Relaxed structures from a DFT study of these cases:
- MoO2Cl2 adsorbed on a full inhibitor layer of 3-hexyne (bound by hexyne + H* → C6H11*; 2.7 per nm²) on amorphous TiO2 with 4.1 OH per nm²
- the reaction O-H* + MoO2Cl2 → O-MoO2Cl* + HCl at a full inhibitor layer of 3-hexyne (bound by hexyne + H* → C6H11*; 2.7 per nm²) on amorphous TiO2 with 4.1 OH per nm²
- the reaction O-[C6H11]* + MoO2Cl2 → O-MoOCl2(O[C6H11])* at a full inhibitor layer of 3-hexyne (bound by hexyne + H* → C6H11*; 2.7 per nm²) on amorphous TiO2 with 4.1 OH per nm²
- MoO2Cl2 adsorbed on a full inhibitor layer of 3-hexyne (bound by hexyne + H* → C6H11*; 2.7 per nm²), less one molecule per cell, on amorphous TiO2 with 4.1 OH per nm²
- the reaction O-H* + MoO2Cl2 → O-MoO2Cl* + HCl at a full inhibitor layer of 3-hexyne (bound by hexyne + H* → C6H11*; 2.7 per nm²), less one molecule per cell, on amorphous TiO2 with 4.1 OH per nm²
- the reaction O-[C6H11]* + MoO2Cl2 → O-MoOCl2(O[C6H11])* at a full inhibitor layer of 3-hexyne (bound by hexyne + H* → C6H11*; 2.7 per nm²), less one molecule per cell, on amorphous TiO2 with 4.1 OH per nm²

They can include metastable forms and reference structures, such as a clean host or a free molecule. Learned potentials proposed many of the starting structures, and made any amorphous part.

A slab (C18Cl2H36MoO77Ti36), relaxed in r2SCAN+rVV10 with the first 47 atoms held:
170
Lattice="13 0 0 -6.5 11.2583 0 0 0 27.5" pbc="T T F"
O 7.145 3.862 6
O -3.152 5.491 6.403
O 4.19 3.112 6.476
O 3.922 0.177 6.751
Ti 8.773 4.061 6.781
O -2.293 8.465 6.923
O 9.6 2.466 7.042
Ti 5.65 3.967 7.069
Ti -2.344 6.75 7.476
Ti 3.905 1.723 7.724
O 5.365 5.664 7.66
Ti -2.189 10.043 7.885
O -0.652 6.258 7.987
Ti 9.406 1.253 8.396
O 8.118 4.448 8.43
O 4.618 8.38 8.356
O 4.009 11.092 8.418
O 5.609 2.754 8.466
O 7.615 0.843 8.588
O 2.293 1.978 8.579
O -0.467 9.516 8.633
O -3.709 9.711 8.83
Ti 5.281 6.845 9.042
O 4.681 0.531 9.054
O -3.212 6.684 9.059
O 7.301 7.459 9.077
O 1.489 4.777 9.332
O 6.505 10.214 9.357
Ti 4.756 9.804 9.48
Ti 6.247 1.338 9.596
Ti 8.244 5.801 9.605
Ti 0.101 5.889 9.558
Ti -5.105 9.102 9.731
O 9.809 2.031 9.945
O 3.756 6.204 9.909
Ti 1.299 1.832 10.098
Ti 0.307 9.35 10.187
O 2.165 9.78 10.227
O -0.526 1.768 10.281
O 6.402 5.481 10.282
O 0.693 7.411 10.531
Ti 2.87 4.807 10.566
O -1.097 5.112 10.661
O 4.293 3.589 10.766
O 5.373 8.192 10.752
O -0.17 11.157 10.923
O 1.778 0.325 10.963
O 6.785 2.579 11.057
Ti 10.989 1.418 11.199
O 8.9 5.042 11.156
O 1.804 3.083 11.341
O -1.364 8.974 11.312
O 4.382 10.723 11.268
Ti 5.805 4.263 11.444
O -4.42 8.733 11.431
Ti -2.451 4.943 11.832
Ti 2.669 10.141 11.964
O 1.965 5.52 12.105
O 8.767 0.718 12.161
O 10.689 3.048 12.15
Ti 1.526 7.307 12.288
Ti -2.868 8.564 12.3
O 4.694 5.606 12.359
Ti 5.086 7.526 12.379
O 3.133 8.146 12.36
O 0.936 9.349 12.426
O -2.435 6.766 12.513
Ti -0.742 10.415 12.631
Ti 2.161 0.089 12.733
Ti 7.445 1.853 12.667
O -2.694 10.56 12.745
O 6.825 7.001 12.951
O 11.919 1.179 13.097
Ti 1.873 3.405 13.211
O 6.318 3.883 13.309
O 6.232 0.766 13.439
O 5.481 8.982 13.514
O 2.181 1.652 13.588
O -5.555 10.349 13.618
O -2.165 4.765 13.77
O 0.472 6.891 13.832
Ti -1.459 2.988 13.875
H 0.19 5.966 13.92
O 0.267 3.661 13.961
O -3.726 8.199 14.044
Ti 7.351 8.369 13.975
Ti 5.404 10.834 14.018
O 8.357 2.602 14.114
O -1.039 9.281 14.123
O 3.508 10.545 14.086
O 3.244 4.024 14.234
Ti 4.767 4.964 14.182
Ti -2.892 6.439 14.418
O 4.334 6.697 14.633
H 7.107 0.321 14.927
Ti 7.486 4.173 15.042
O 8.573 5.593 14.98
Ti -0.269 8.223 15.312
O 1.523 8.762 15.314
H -2.538 10.588 15.339
H 4.459 1.777 15.391
O 10.733 2.458 15.367
O -1.594 6.864 15.53
O 7.837 0.297 15.573
O 5.896 4.764 15.646
O 12.415 0.024 15.666
O 6.846 7.991 15.658
Ti 2.724 10.01 15.734
H 2.572 0.286 15.798
H 1.025 1.835 15.833
Ti 9.018 1.857 15.791
Ti 5.114 7.535 16.07
C -2.937 11.229 16.132
C 4.474 1.179 16.304
O 4.164 9.039 16.292
H 5.509 0.884 16.491
O 8.123 3.196 16.521
H -0.27 2.615 16.694
H -4.898 9.491 16.743
O 9.78 0.414 16.848
C 0.495 1.837 16.79
C -0.192 0.502 16.878
O -0.58 8.989 16.973
H 4.164 1.815 17.133
H 10.679 0.421 17.227
H 0.524 4.917 17.181
H 2.485 6.739 17.22
H 8.463 6.828 17.447
C -3.126 10.379 17.357
C -4.172 9.546 17.544
H 2.123 3.003 17.57
O 4.979 6.677 17.646
H -0.018 6.506 17.733
H 5.57 10.049 17.757
C 1.469 2.196 17.907
H -2.886 7.142 17.997
C 6.027 11.013 17.963
C 0.33 5.526 18.069
C 2.739 6.186 18.123
H 2.093 1.346 18.185
C -3.938 7.179 18.289
Cl 1.931 9.438 18.307
O -2.17 10.404 18.292
C 4.037 6.1 18.442
H 6.271 4.505 18.522
H -0.493 5.071 18.623
Mo -0.396 9.892 18.584
H 4.883 3.446 18.747
C -4.341 8.61 18.684
H 0.959 2.546 18.803
C 1.583 5.674 18.927
H 7.606 8.602 18.989
H 8.909 6.496 19.127
C 5.493 4.214 19.228
Cl 6.721 0.743 19.262
C 12.725 0.073 19.413
H 1.833 4.718 19.395
H -3.748 8.94 19.54
H -0.347 1.146 19.594
C 4.635 5.415 19.628
H 1.362 6.367 19.748
H -5.765 11.037 19.726
O -0.585 8.863 19.882
H 4.178 10.9 20.002
H 5.969 3.766 20.101
H 5.259 9.517 20.113
H 5.253 6.145 20.164
H 3.839 5.11 20.31
C 5.193 10.597 20.266
H 5.345 10.799 21.327
